Relaxed structures from a DFT study of Sn substituting for Ni at the Σ5 (310)[001] symmetric tilt grain boundary in CsCl-type NiAl

They can include metastable forms and reference structures, such as a clean host or a free molecule. Learned potentials proposed many of the starting structures, and made any amorphous part.

A periodic cell (Al84Ni83Sn), relaxed in r2SCAN with the first 24 atoms held:
168
Lattice="8.5913 0 0 0 9.056 0 0 0 26.1439" pbc="T T T"
Ni 0 1.01 0
Ni 2.864 1.01 0
Ni 5.728 1.01 0
Al 1.432 5.395 0
Al 4.296 5.395 0
Al 7.159 5.395 0
Ni 0 7.196 1.179
Ni 2.864 7.196 1.179
Ni 5.728 7.196 1.179
Al 1.432 2.71 1.275
Al 4.296 2.71 1.275
Al 7.159 2.71 1.275
Al 1.432 0.002 1.853
Al 4.296 0.002 1.853
Al 7.159 0.002 1.853
Al 1.432 0.002 24.291
Al 4.296 0.002 24.291
Al 7.159 0.002 24.291
Al 1.432 2.71 24.869
Al 4.296 2.71 24.869
Al 7.159 2.71 24.869
Ni 0 7.196 24.965
Ni 2.864 7.196 24.965
Ni 5.728 7.196 24.965
Ni 0 4.558 1.998
Ni 2.864 4.558 2.001
Ni 5.728 4.558 2.001
Al 1.432 6.312 2.899
Al 4.296 6.312 2.899
Al 7.16 6.312 2.899
Ni 0 1.747 2.953
Ni 2.865 1.747 2.951
Ni 5.726 1.747 2.951
Ni 0.001 8.135 3.736
Ni 2.866 8.133 3.724
Ni 5.728 8.133 3.724
Al 1.431 3.584 3.833
Al 4.296 3.584 3.83
Al 7.162 3.585 3.833
Al 1.436 0.842 4.698
Al 4.296 0.839 4.702
Al 7.157 0.842 4.698
Ni 0.002 5.382 4.713
Ni 2.863 5.382 4.711
Ni 5.731 5.382 4.711
Ni 0.002 2.626 5.642
Ni 2.864 2.628 5.634
Ni 5.73 2.629 5.634
Al 1.438 7.187 5.56
Al 4.297 7.194 5.557
Al 7.156 7.186 5.56
Ni 0.001 8.96 6.446
Al 1.43 4.433 6.511
Al 4.297 4.437 6.495
Al 7.165 4.433 6.511
Ni 2.86 8.972 6.471
Ni 5.734 8.972 6.471
Al 1.434 1.687 7.425
Al 4.298 1.692 7.42
Al 7.161 1.687 7.424
Ni 2.87 6.246 7.352
Ni 5.725 6.246 7.352
Ni 0.002 6.253 7.358
Ni 0.002 3.482 8.333
Ni 2.883 3.5 8.299
Ni 5.712 3.5 8.299
Al 1.44 8.054 8.263
Al 4.298 8.066 8.256
Al 7.156 8.054 8.262
Ni 0.003 0.752 9.245
Al 1.434 5.301 9.178
Al 4.298 5.267 9.184
Al 7.162 5.301 9.178
Ni 2.887 0.789 9.264
Ni 5.708 0.789 9.264
Ni 2.917 7.088 9.989
Ni 5.681 7.088 9.988
Ni 0.004 7.15 10.032
Al 1.47 2.606 10.078
Al 7.126 2.606 10.077
Al 4.299 2.591 10.16
Ni 0.003 4.361 11.025
Al 1.565 8.792 10.999
Al 7.032 8.791 10.997
Ni 2.853 4.344 11.075
Ni 5.745 4.344 11.076
Al 4.299 8.932 11.136
Al 1.452 6.227 11.759
Al 4.3 6.244 11.774
Al 7.147 6.227 11.758
Ni 2.826 1.709 11.9
Ni 5.771 1.708 11.899
Sn 0 1.503 12.258
Ni 0.004 7.933 12.893
Ni 2.87 8.052 13.033
Ni 5.731 8.054 13.034
Al 4.301 3.619 13.076
Al 1.487 3.805 13.177
Al 7.114 3.805 13.178
Ni 2.83 1.996 14.3
Ni 5.771 1.996 14.301
Al 1.439 6.433 14.329
Al 4.301 6.426 14.324
Al 7.163 6.433 14.329
Ni 0.006 2.149 14.517
Al 4.3 0.106 14.839
Al 1.418 0.086 14.891
Al 7.183 0.086 14.892
Ni 2.896 4.601 15.13
Ni 5.705 4.601 15.131
Ni 0.005 4.625 15.179
Al 4.3 2.801 16.025
Ni 0.005 7.349 16.023
Ni 2.875 7.384 16.003
Ni 5.726 7.384 16.003
Al 1.499 2.849 16.115
Al 7.102 2.849 16.115
Ni 2.879 0.934 16.796
Ni 5.719 0.934 16.796
Ni 0.004 0.965 16.822
Al 4.3 5.545 16.949
Al 1.451 5.54 16.957
Al 7.148 5.54 16.957
Al 1.436 8.234 17.802
Al 4.299 8.228 17.806
Al 7.163 8.234 17.802
Ni 0.004 3.716 17.854
Ni 2.899 3.723 17.861
Ni 5.699 3.723 17.861
Al 4.299 1.844 18.67
Al 1.443 1.852 18.68
Al 7.154 1.852 18.68
Ni 0.003 6.425 18.772
Ni 2.868 6.433 18.774
Ni 5.73 6.433 18.774
Ni 2.868 0.048 19.608
Ni 5.729 0.048 19.607
Ni 0.003 0.056 19.597
Al 1.438 4.595 19.64
Al 7.158 4.594 19.64
Al 4.298 4.604 19.656
Ni 0.002 2.75 20.475
Ni 2.87 2.746 20.479
Ni 5.726 2.745 20.479
Al 1.432 7.319 20.566
Al 4.298 7.318 20.571
Al 7.163 7.319 20.566
Al 1.432 0.929 21.406
Al 4.297 0.927 21.408
Al 7.162 0.929 21.406
Ni 0.001 5.485 21.436
Ni 2.862 5.488 21.446
Ni 5.732 5.488 21.446
Al 1.433 3.649 22.303
Al 7.161 3.649 22.303
Al 4.297 3.651 22.307
Ni 0.001 8.202 22.414
Ni 2.863 8.201 22.415
Ni 5.73 8.201 22.415
Ni 0 1.785 23.177
Ni 2.864 1.785 23.176
Ni 5.728 1.785 23.176
Al 1.43 6.361 23.239
Al 4.296 6.361 23.241
Al 7.162 6.361 23.239
Ni 0.001 4.581 24.143
Ni 2.863 4.582 24.145
Ni 5.729 4.582 24.145

A periodic cell (Al84Ni83Sn), relaxed in r2SCAN with the first 24 atoms held:
168
Lattice="8.5913 0 0 0 9.056 0 0 0 26.1439" pbc="T T T"
Ni 0 1.01 0
Ni 2.864 1.01 0
Ni 5.728 1.01 0
Al 1.432 5.395 0
Al 4.296 5.395 0
Al 7.159 5.395 0
Ni 0 7.196 1.179
Ni 2.864 7.196 1.179
Ni 5.728 7.196 1.179
Al 1.432 2.71 1.275
Al 4.296 2.71 1.275
Al 7.159 2.71 1.275
Al 1.432 0.002 1.853
Al 4.296 0.002 1.853
Al 7.159 0.002 1.853
Al 1.432 0.002 24.291
Al 4.296 0.002 24.291
Al 7.159 0.002 24.291
Al 1.432 2.71 24.869
Al 4.296 2.71 24.869
Al 7.159 2.71 24.869
Ni 0 7.196 24.965
Ni 2.864 7.196 24.965
Ni 5.728 7.196 24.965
Ni 0 4.572 1.993
Ni 2.864 4.572 1.994
Ni 5.728 4.572 1.994
Ni 0 1.765 2.95
Al 1.432 6.335 2.902
Al 4.296 6.335 2.902
Al 7.16 6.335 2.903
Ni 2.863 1.766 2.951
Ni 5.728 1.765 2.951
Ni 0.001 8.164 3.728
Ni 2.864 8.163 3.727
Ni 5.729 8.163 3.728
Al 1.431 3.621 3.826
Al 4.296 3.62 3.826
Al 7.162 3.621 3.826
Al 1.431 0.882 4.706
Al 4.296 0.883 4.702
Al 7.161 0.881 4.706
Ni 0.001 5.43 4.715
Ni 2.864 5.428 4.708
Ni 5.73 5.428 4.708
Ni 0.001 2.69 5.631
Ni 2.859 2.693 5.626
Ni 5.736 2.693 5.626
Al 1.433 7.247 5.568
Al 4.297 7.245 5.566
Al 7.161 7.247 5.569
Al 1.434 4.504 6.508
Al 4.297 4.506 6.505
Al 7.16 4.505 6.508
Ni 0.002 9.04 6.488
Ni 2.865 9.036 6.479
Ni 5.729 9.036 6.479
Al 1.436 1.777 7.42
Al 4.297 1.788 7.39
Al 7.159 1.777 7.42
Ni 0.002 6.32 7.371
Ni 2.865 6.322 7.367
Ni 5.729 6.322 7.367
Ni 0.002 3.587 8.316
Ni 2.867 3.586 8.313
Ni 5.728 3.586 8.314
Al 1.438 8.137 8.274
Al 4.298 8.133 8.27
Al 7.158 8.137 8.274
Ni 0.002 0.89 9.235
Ni 2.923 0.898 9.211
Ni 5.671 0.898 9.211
Al 1.441 5.393 9.19
Al 4.298 5.389 9.193
Al 7.155 5.393 9.19
Ni 0.004 7.214 10.039
Ni 2.893 7.236 10.047
Ni 5.705 7.236 10.047
Al 1.44 2.696 10.122
Al 4.298 2.684 10.13
Al 7.157 2.696 10.122
Al 1.538 0.005 10.917
Al 7.059 0.005 10.917
Ni 2.884 4.428 11.049
Ni 5.713 4.428 11.049
Ni 0.003 4.476 11.075
Al 4.299 9.018 11.169
Ni 0.002 1.804 11.84
Al 1.489 6.294 11.765
Al 4.299 6.327 11.795
Al 7.109 6.295 11.765
Ni 2.874 1.816 11.879
Ni 5.723 1.815 11.879
Al 1.435 3.605 13.073
Al 4.3 3.636 13.073
Al 7.164 3.605 13.073
Ni 2.811 8.066 13.071
Ni 5.791 8.067 13.072
Sn 0.004 8.506 13.074
Ni 0.004 1.803 14.308
Ni 2.876 1.817 14.27
Ni 5.725 1.816 14.27
Al 1.49 6.295 14.38
Al 4.3 6.327 14.351
Al 7.11 6.295 14.381
Al 4.3 9.018 14.977
Ni 2.886 4.429 15.097
Ni 5.713 4.429 15.098
Ni 0.004 4.476 15.072
Al 1.54 0.005 15.229
Al 7.059 0.005 15.23
Al 1.441 2.697 16.025
Al 4.3 2.684 16.018
Al 7.158 2.697 16.025
Ni 0.005 7.215 16.106
Ni 2.894 7.235 16.1
Ni 5.705 7.235 16.1
Ni 0.004 0.889 16.912
Ni 2.925 0.898 16.937
Ni 5.673 0.897 16.937
Al 1.441 5.394 16.956
Al 4.299 5.39 16.954
Al 7.157 5.394 16.956
Ni 0.003 3.589 17.83
Ni 2.868 3.587 17.833
Ni 5.73 3.587 17.833
Al 1.438 8.136 17.872
Al 4.298 8.132 17.876
Al 7.159 8.136 17.872
Al 1.437 1.777 18.726
Al 7.16 1.777 18.726
Al 4.298 1.789 18.756
Ni 0.003 6.32 18.775
Ni 2.865 6.321 18.779
Ni 5.73 6.322 18.779
Al 1.434 4.505 19.638
Al 4.298 4.507 19.64
Al 7.162 4.505 19.638
Ni 0.002 9.04 19.658
Ni 2.866 9.036 19.667
Ni 5.729 9.036 19.666
Ni 0.002 2.691 20.512
Ni 2.859 2.694 20.519
Ni 5.736 2.694 20.518
Al 1.433 7.246 20.577
Al 4.297 7.244 20.579
Al 7.162 7.246 20.576
Al 1.431 0.883 21.439
Al 4.297 0.884 21.443
Al 7.162 0.882 21.439
Ni 0.001 5.43 21.43
Ni 2.864 5.428 21.436
Ni 5.73 5.428 21.436
Al 1.431 3.621 22.319
Al 4.297 3.62 22.318
Al 7.162 3.621 22.319
Ni 0.001 8.164 22.416
Ni 2.864 8.163 22.416
Ni 5.729 8.163 22.416
Ni 0 1.765 23.194
Ni 2.863 1.766 23.192
Ni 5.729 1.766 23.192
Al 1.432 6.334 23.242
Al 4.296 6.334 23.242
Al 7.16 6.334 23.241
Ni 0.001 4.572 24.152
Ni 2.864 4.572 24.151
Ni 5.728 4.572 24.15

A periodic cell (Al84Ni83Sn), relaxed in r2SCAN with the first 24 atoms held:
168
Lattice="8.5913 0 0 0 9.056 0 0 0 26.1439" pbc="T T T"
Ni 0 1.01 0
Ni 2.864 1.01 0
Ni 5.728 1.01 0
Al 1.432 5.395 0
Al 4.296 5.395 0
Al 7.159 5.395 0
Ni 0 7.196 1.179
Ni 2.864 7.196 1.179
Ni 5.728 7.196 1.179
Al 1.432 2.71 1.275
Al 4.296 2.71 1.275
Al 7.159 2.71 1.275
Al 1.432 0.002 1.853
Al 4.296 0.002 1.853
Al 7.159 0.002 1.853
Al 1.432 0.002 24.291
Al 4.296 0.002 24.291
Al 7.159 0.002 24.291
Al 1.432 2.71 24.869
Al 4.296 2.71 24.869
Al 7.159 2.71 24.869
Ni 0 7.196 24.965
Ni 2.864 7.196 24.965
Ni 5.728 7.196 24.965
Ni 0 4.582 2.007
Ni 2.862 4.585 1.991
Ni 5.73 4.586 1.991
Al 1.43 6.365 2.901
Al 4.296 6.362 2.899
Al 7.163 6.365 2.901
Ni 0 1.787 2.959
Ni 2.861 1.787 2.96
Ni 5.73 1.786 2.96
Ni 0.002 8.213 3.736
Ni 2.865 8.199 3.727
Ni 5.728 8.199 3.727
Al 1.435 3.653 3.833
Al 4.297 3.66 3.823
Al 7.158 3.653 3.834
Al 1.438 0.934 4.733
Al 4.296 0.933 4.715
Al 7.155 0.934 4.733
Ni 0.002 5.491 4.708
Ni 2.861 5.494 4.691
Ni 5.733 5.495 4.691
Ni 0.002 2.751 5.649
Ni 2.887 2.759 5.647
Ni 5.707 2.758 5.648
Al 1.434 7.326 5.572
Al 4.297 7.308 5.575
Al 7.161 7.326 5.571
Ni 2.904 0.045 6.516
Ni 5.689 0.044 6.514
Ni 0.002 0.078 6.542
Al 1.435 4.598 6.488
Al 4.298 4.62 6.482
Al 7.159 4.598 6.487
Ni 0.002 6.4 7.349
Al 1.499 1.88 7.425
Al 7.096 1.88 7.425
Ni 2.86 6.436 7.389
Ni 5.734 6.436 7.387
Al 4.298 1.843 7.486
Ni 0.002 3.723 8.298
Ni 2.877 3.775 8.258
Ni 5.719 3.776 8.258
Al 1.461 8.238 8.28
Al 7.135 8.239 8.278
Al 4.298 8.236 8.387
Ni 0.002 1.161 9.097
Al 1.406 5.555 9.227
Al 4.298 5.587 9.214
Al 7.191 5.554 9.227
Ni 2.878 0.912 9.411
Ni 5.719 0.911 9.412
Al 4.299 2.865 9.97
Al 1.494 2.84 10.058
Al 7.103 2.84 10.057
Ni 2.832 7.377 10.197
Ni 5.77 7.377 10.198
Sn 8.589 8.361 10.656
Ni 2.884 4.635 11.001
Ni 5.712 4.635 11.001
Ni 0.004 4.491 11.085
Al 4.299 0.101 11.454
Ni 0.003 1.96 11.675
Ni 3.011 2.196 11.795
Ni 5.588 2.195 11.796
Al 1.429 6.328 11.881
Al 7.169 6.325 11.882
Al 4.3 6.407 11.859
Al 1.645 0.545 12.575
Al 6.954 0.547 12.579
Al 1.416 3.54 13.104
Al 7.184 3.54 13.104
Al 4.3 3.684 13.172
Ni 2.937 7.804 13.34
Ni 5.664 7.803 13.341
Ni 0.004 7.882 13.317
Ni 0.005 1.583 14.198
Ni 2.931 1.684 14.263
Ni 5.669 1.685 14.265
Al 1.435 6.147 14.452
Al 4.301 6.121 14.463
Al 7.166 6.147 14.453
Ni 0.004 4.28 15.133
Al 4.3 8.874 15.109
Ni 2.847 4.29 15.16
Ni 5.753 4.289 15.16
Al 1.459 8.862 15.154
Al 7.14 8.861 15.155
Al 1.431 2.524 16.012
Al 7.169 2.524 16.013
Al 4.299 2.562 16.07
Ni 0.005 7.109 16.154
Ni 2.873 7.104 16.155
Ni 5.727 7.104 16.156
Ni 0.004 0.749 16.91
Ni 2.878 0.758 16.916
Ni 5.719 0.758 16.916
Al 1.429 5.269 17
Al 4.299 5.267 17.009
Al 7.17 5.269 17
Ni 0.004 3.454 17.831
Ni 2.852 3.463 17.845
Ni 5.746 3.463 17.846
Al 1.437 8.035 17.9
Al 4.299 8.035 17.9
Al 7.161 8.035 17.9
Al 1.433 1.669 18.734
Al 4.299 1.676 18.743
Al 7.164 1.669 18.733
Ni 0.003 6.237 18.813
Ni 2.863 6.233 18.81
Ni 5.733 6.233 18.81
Al 1.43 4.417 19.649
Al 4.298 4.417 19.648
Al 7.166 4.417 19.649
Ni 0.003 8.953 19.694
Ni 2.866 8.955 19.692
Ni 5.73 8.954 19.692
Ni 0.002 2.613 20.514
Ni 2.863 2.616 20.515
Ni 5.733 2.616 20.515
Al 1.435 7.178 20.599
Al 4.298 7.177 20.596
Al 7.16 7.178 20.598
Ni 0.001 5.372 21.444
Ni 2.865 5.37 21.442
Ni 5.73 5.37 21.442
Al 1.433 0.83 21.454
Al 4.297 0.831 21.452
Al 7.16 0.83 21.453
Al 1.432 3.577 22.317
Al 4.297 3.577 22.316
Al 7.162 3.577 22.317
Ni 0.001 8.126 22.424
Ni 2.866 8.126 22.426
Ni 5.728 8.126 22.426
Ni 0 1.74 23.198
Ni 2.865 1.743 23.195
Ni 5.727 1.744 23.194
Al 4.296 6.305 23.25
Al 1.433 6.306 23.251
Al 7.159 6.306 23.251
Ni 0.001 4.556 24.149
Ni 2.864 4.555 24.148
Ni 5.728 4.555 24.147

A periodic cell (Al84Ni83Sn), relaxed in r2SCAN with the first 24 atoms held:
168
Lattice="8.5913 0 0 0 9.056 0 0 0 26.1439" pbc="T T T"
Ni 0 1.01 0
Ni 2.864 1.01 0
Ni 5.728 1.01 0
Al 1.432 5.395 0
Al 4.296 5.395 0
Al 7.159 5.395 0
Ni 0 7.196 1.179
Ni 2.864 7.196 1.179
Ni 5.728 7.196 1.179
Al 1.432 2.71 1.275
Al 4.296 2.71 1.275
Al 7.159 2.71 1.275
Al 1.432 0.002 1.853
Al 4.296 0.002 1.853
Al 7.159 0.002 1.853
Al 1.432 0.002 24.291
Al 4.296 0.002 24.291
Al 7.159 0.002 24.291
Al 1.432 2.71 24.869
Al 4.296 2.71 24.869
Al 7.159 2.71 24.869
Ni 0 7.196 24.965
Ni 2.864 7.196 24.965
Ni 5.728 7.196 24.965
Ni 0 4.574 2.001
Ni 2.865 4.575 2.003
Ni 5.728 4.576 2.003
Al 1.431 6.345 2.907
Al 4.296 6.346 2.906
Al 7.161 6.346 2.907
Ni 0 1.779 2.957
Ni 2.864 1.778 2.958
Ni 5.727 1.778 2.959
Ni 0.001 8.183 3.728
Ni 2.862 8.186 3.724
Ni 5.731 8.186 3.725
Al 1.435 3.635 3.839
Al 4.297 3.635 3.843
Al 7.159 3.635 3.839
Al 1.43 0.907 4.717
Al 4.296 0.913 4.719
Al 7.162 0.907 4.717
Ni 0.002 5.45 4.717
Ni 2.861 5.455 4.716
Ni 5.733 5.455 4.717
Al 4.297 7.293 5.55
Ni 0.002 2.708 5.641
Al 1.427 7.285 5.572
Al 7.168 7.285 5.572
Ni 2.86 2.714 5.662
Ni 5.735 2.714 5.662
Ni 0.002 0.026 6.514
Ni 2.856 0.027 6.494
Ni 5.738 0.027 6.494
Al 1.425 4.542 6.527
Al 4.298 4.545 6.516
Al 7.17 4.542 6.526
Ni 2.882 6.397 7.34
Ni 5.713 6.398 7.341
Ni 0.002 6.39 7.389
Al 1.435 1.821 7.459
Al 4.298 1.82 7.462
Al 7.161 1.821 7.459
Ni 2.873 3.664 8.338
Ni 5.723 3.663 8.338
Al 1.434 8.213 8.316
Al 4.298 8.188 8.258
Al 7.163 8.213 8.317
Ni 0.002 3.661 8.401
Al 1.495 5.545 9.141
Al 7.102 5.544 9.14
Al 4.298 5.466 9.217
Ni 0.002 0.931 9.319
Ni 2.932 0.868 9.326
Ni 5.663 0.868 9.326
Al 1.537 2.632 10.074
Al 7.059 2.632 10.074
Ni 2.918 7.342 10.054
Ni 5.68 7.341 10.053
Ni 0.004 7.397 10.139
Al 4.298 2.777 10.161
Ni 2.815 4.533 11.088
Ni 5.783 4.534 11.088
Al 1.445 0.096 11.235
Al 7.152 0.096 11.234
Al 4.299 0.033 11.279
Sn 0.003 4.513 11.296
Al 4.299 6.381 11.813
Al 1.582 6.597 11.825
Al 7.016 6.598 11.825
Ni 2.893 1.928 11.914
Ni 5.705 1.928 11.914
Ni 0.003 1.964 11.887
Al 4.299 3.67 13.108
Ni 0.003 8.056 13.096
Ni 2.913 8.098 13.187
Ni 5.686 8.099 13.188
Al 1.544 3.474 13.34
Al 7.055 3.474 13.34
Ni 0.005 1.717 14.282
Ni 2.928 1.701 14.298
Ni 5.672 1.702 14.299
Al 1.429 6.258 14.362
Al 4.3 6.285 14.377
Al 7.171 6.258 14.362
Al 1.435 8.955 15.027
Al 7.165 8.956 15.027
Ni 0.004 4.397 15.136
Al 4.299 8.933 15.093
Ni 2.896 4.42 15.168
Ni 5.703 4.42 15.168
Al 1.445 2.614 16.031
Al 4.299 2.627 16.049
Al 7.154 2.614 16.031
Ni 0.004 7.184 16.091
Ni 2.848 7.179 16.097
Ni 5.751 7.179 16.096
Ni 0.004 0.808 16.866
Ni 2.863 0.806 16.887
Ni 5.735 0.806 16.887
Al 1.43 5.356 16.973
Al 4.299 5.371 16.991
Al 7.168 5.356 16.973
Ni 0.003 3.542 17.825
Ni 2.865 3.548 17.837
Ni 5.733 3.548 17.837
Al 1.43 8.093 17.857
Al 4.299 8.087 17.859
Al 7.168 8.093 17.857
Al 1.431 1.731 18.708
Al 4.298 1.732 18.712
Al 7.165 1.731 18.708
Ni 0.003 6.295 18.797
Ni 2.859 6.298 18.794
Ni 5.737 6.298 18.794
Al 1.432 4.473 19.639
Al 4.298 4.477 19.641
Al 7.164 4.473 19.639
Ni 2.864 9.003 19.646
Ni 5.731 9.003 19.646
Ni 0.002 9.003 19.651
Ni 0.002 2.657 20.497
Ni 2.865 2.659 20.495
Ni 5.731 2.658 20.495
Al 1.433 7.225 20.584
Al 4.297 7.225 20.581
Al 7.162 7.225 20.584
Al 1.434 0.86 21.431
Al 4.297 0.86 21.43
Al 7.16 0.86 21.431
Ni 0.001 5.408 21.439
Ni 2.864 5.409 21.438
Ni 5.729 5.409 21.438
Al 1.433 3.6 22.31
Al 4.297 3.6 22.308
Al 7.16 3.6 22.309
Ni 0.001 8.152 22.42
Ni 2.865 8.151 22.419
Ni 5.728 8.151 22.419
Ni 0 1.755 23.186
Ni 2.864 1.755 23.186
Ni 5.728 1.755 23.186
Al 1.432 6.324 23.244
Al 4.296 6.324 23.243
Al 7.16 6.324 23.244
Ni 0 4.564 24.145
Ni 2.865 4.564 24.145
Ni 5.726 4.564 24.145

A slab (Al84Ni83Sn), relaxed in r2SCAN with the first 24 atoms held:
168
Lattice="8.5913 0 0 0 9.056 0 0 0 38.56" pbc="T T F"
Al 1.433 8.987 15.665
Al 4.297 8.987 15.665
Al 7.16 8.987 15.665
Al 1.433 2.622 16.239
Al 4.297 2.622 16.239
Al 7.16 2.622 16.239
Ni 0.001 7.125 16.329
Ni 2.865 7.125 16.329
Ni 5.728 7.125 16.329
Ni 0.001 0.925 17.533
Ni 2.865 0.925 17.533
Ni 5.728 0.925 17.533
Al 1.433 5.325 17.505
Al 4.297 5.325 17.505
Al 7.16 5.325 17.505
Ni 0.001 7.131 18.692
Ni 2.865 7.131 18.692
Ni 5.728 7.131 18.692
Al 1.433 2.632 18.786
Al 4.297 2.632 18.786
Al 7.16 2.632 18.786
Al 1.433 8.985 19.389
Al 4.297 8.985 19.389
Al 7.16 8.985 19.389
Al 1.434 8.825 6.5
Al 4.298 8.825 6.5
Al 7.162 8.825 6.5
Ni 0.001 4.574 6.643
Ni 2.865 4.574 6.643
Ni 5.729 4.574 6.643
Al 1.434 2.725 7.248
Al 4.298 2.725 7.248
Al 7.161 2.724 7.248
Ni 0.002 7.136 7.399
Ni 2.866 7.136 7.399
Ni 5.73 7.136 7.399
Ni 0.002 0.877 8.125
Ni 2.866 0.877 8.125
Ni 5.729 0.877 8.125
Al 1.434 5.374 8.338
Al 4.298 5.374 8.338
Al 7.161 5.374 8.339
Ni 0.002 3.506 9.208
Ni 2.866 3.506 9.208
Ni 5.73 3.506 9.208
Al 1.434 8.079 9.167
Al 4.298 8.079 9.167
Al 7.162 8.079 9.167
Al 1.434 1.692 10.019
Al 4.298 1.692 10.019
Al 7.162 1.692 10.019
Ni 0.002 6.283 10.15
Ni 2.866 6.284 10.15
Ni 5.729 6.283 10.15
Al 1.434 4.437 10.986
Al 4.298 4.437 10.986
Al 7.161 4.437 10.986
Ni 0.002 8.957 10.995
Ni 2.866 8.957 10.995
Ni 5.729 8.957 10.995
Ni 0.002 2.599 11.844
Ni 2.866 2.599 11.845
Ni 5.73 2.599 11.844
Al 1.434 7.18 11.937
Al 4.297 7.179 11.937
Al 7.161 7.179 11.936
Al 1.433 0.805 12.777
Al 4.297 0.805 12.777
Al 7.161 0.805 12.777
Ni 0.002 5.354 12.795
Ni 2.865 5.354 12.795
Ni 5.729 5.354 12.795
Al 1.433 3.539 13.663
Al 4.298 3.539 13.663
Al 7.161 3.539 13.664
Ni 0.002 8.096 13.777
Ni 2.866 8.096 13.778
Ni 5.729 8.096 13.777
Ni 0.001 1.692 14.533
Ni 2.865 1.693 14.533
Ni 5.729 1.692 14.532
Al 1.433 6.258 14.605
Al 4.297 6.258 14.604
Al 7.161 6.258 14.605
Ni 0.001 4.486 15.504
Ni 2.865 4.486 15.505
Ni 5.729 4.486 15.504
Ni 0.002 4.506 19.499
Ni 2.865 4.506 19.495
Ni 5.729 4.506 19.499
Al 1.434 6.268 20.428
Al 4.297 6.268 20.428
Al 7.161 6.268 20.427
Ni 0 1.699 20.483
Ni 2.865 1.7 20.486
Ni 5.729 1.699 20.483
Al 1.434 3.562 21.345
Al 4.297 3.562 21.345
Al 7.161 3.561 21.344
Ni 0.001 8.089 21.277
Ni 2.865 8.09 21.28
Ni 5.73 8.089 21.277
Al 1.43 0.817 22.245
Al 4.3 0.816 22.245
Al 7.161 0.815 22.248
Ni 0.002 5.363 22.235
Ni 2.866 5.365 22.241
Ni 5.73 5.363 22.235
Ni 0.002 2.642 23.147
Ni 2.867 2.641 23.147
Ni 5.731 2.642 23.148
Al 1.431 7.171 23.128
Al 4.301 7.171 23.128
Al 7.162 7.174 23.127
Ni 0.005 8.973 24.044
Ni 2.866 8.967 24.022
Ni 5.729 8.973 24.044
Al 1.434 4.456 24.056
Al 4.299 4.456 24.056
Al 7.162 4.457 24.053
Al 1.439 1.738 24.941
Al 4.295 1.738 24.941
Al 7.163 1.739 24.943
Ni 0.001 6.263 24.958
Ni 2.867 6.264 24.963
Ni 5.733 6.262 24.958
Al 1.435 8.072 25.848
Al 4.299 8.072 25.848
Al 7.163 8.076 25.849
Ni 0.001 3.544 25.863
Ni 2.867 3.546 25.869
Ni 5.734 3.543 25.863
Ni 2.867 0.848 26.739
Ni 0.011 0.855 26.737
Ni 5.724 0.854 26.736
Al 1.427 5.348 26.79
Al 4.309 5.347 26.791
Al 7.163 5.346 26.785
Ni 2.868 7.154 27.64
Al 1.44 2.66 27.675
Al 4.296 2.66 27.675
Al 7.164 2.654 27.686
Ni 5.745 7.155 27.651
Ni 8.582 7.155 27.651
Al 1.43 8.981 28.517
Al 4.306 8.982 28.516
Al 7.163 9.007 28.515
Ni 2.868 4.471 28.637
Ni 5.766 4.458 28.664
Ni 8.563 4.458 28.663
Ni 0.024 1.724 29.441
Ni 5.713 1.724 29.44
Ni 2.868 1.727 29.489
Al 1.424 6.291 29.536
Al 4.312 6.291 29.536
Al 7.164 6.263 29.567
Ni 2.869 8.096 30.19
Ni 5.779 8.112 30.222
Ni 8.548 8.112 30.222
Al 1.429 3.552 30.369
Al 4.308 3.552 30.369
Al 7.165 3.457 30.516
Al 1.433 0.596 31.272
Al 4.305 0.597 31.272
Al 7.165 0.77 31.326
Ni 0.226 2.447 32.035
Ni 5.512 2.447 32.035
Sn 2.87 2.659 32.683
